Relaxed structures: F-43m BeSe(110) on F-43m ZnS(110)

1 cell of BeSe(110) on 1 of ZnS(110), with [1-10] along [1-10]; the film is strained by +4.2% and +4.2% in the plane and −1.5% along its normal. The learned potential PET-MAD placed the film on the substrate, for up to three pairs of terminations. DFT then relaxed up to 6 Å on each side of the interface, with the rest of the substrate held and the rest of the film rigid, and the same atoms of each slab alone.

The interface (10 Be, 10 S, 10 Se and 10 Zn atoms), relaxed in r2SCAN+rVV10:
40
Lattice="3.7975 0 0 0 5.3705 0 0 0 50.4" pbc="T T F"
S 3.796 4.121 7.609
Zn 1.896 3.067 8.174
Zn 0.002 5.366 9.549
S 1.9 1.343 9.651
S 0.001 4.047 11.508
Zn 1.9 2.696 11.557
Zn 0 0 13.428
S 1.899 1.343 13.428
Zn 1.899 2.685 15.326
S 0 4.028 15.326
Zn 0 0 17.225
S 1.899 1.343 17.225
Zn 1.899 2.685 19.124
S 0 4.028 19.124
Zn 0.003 0.007 21.01
S 1.902 1.347 21.029
Zn 1.903 2.685 22.933
S 0.005 4.027 22.896
S 1.905 1.341 24.847
Zn 0.006 5.341 24.809
Be 1.905 2.484 26.597
Se 0.007 3.769 26.671
Se 1.905 1.097 28.388
Be 0.006 5.153 28.423
Be 1.904 2.461 30.183
Se 0.006 3.781 30.198
Se 1.905 1.099 31.973
Be 0.005 5.145 31.974
Be 1.904 2.459 33.77
Se 0.006 3.785 33.769
Se 1.905 1.099 35.565
Be 0.005 5.145 35.566
Be 1.904 2.459 37.362
Se 0.006 3.785 37.361
Se 1.907 1.109 39.149
Be 0.007 5.15 39.137
Be 1.907 2.458 40.987
Se 0.008 3.779 40.956
Be 0.007 0.16 42.273
Se 1.907 1.148 42.791

The strained slab of F-43m BeSe(110) alone (10 Be and 10 Se atoms), relaxed in r2SCAN+rVV10:
20
Lattice="3.7975 0 0 0 5.3705 0 0 0 30.24" pbc="T T F"
Se 0.008 3.83 6.999
Be 1.906 2.842 7.517
Se 1.907 1.092 8.832
Be 0.009 5.144 8.798
Be 1.906 2.465 10.647
Se 0.008 3.794 10.636
Se 1.905 1.099 12.423
Be 0.005 5.145 12.424
Be 1.904 2.459 14.22
Se 0.006 3.785 14.219
Se 1.905 1.099 16.015
Be 0.005 5.145 16.016
Be 1.904 2.459 17.812
Se 0.006 3.785 17.811
Se 1.907 1.109 19.599
Be 0.007 5.15 19.587
Be 1.907 2.458 21.438
Se 0.008 3.779 21.406
Be 0.007 0.16 22.723
Se 1.907 1.148 23.241
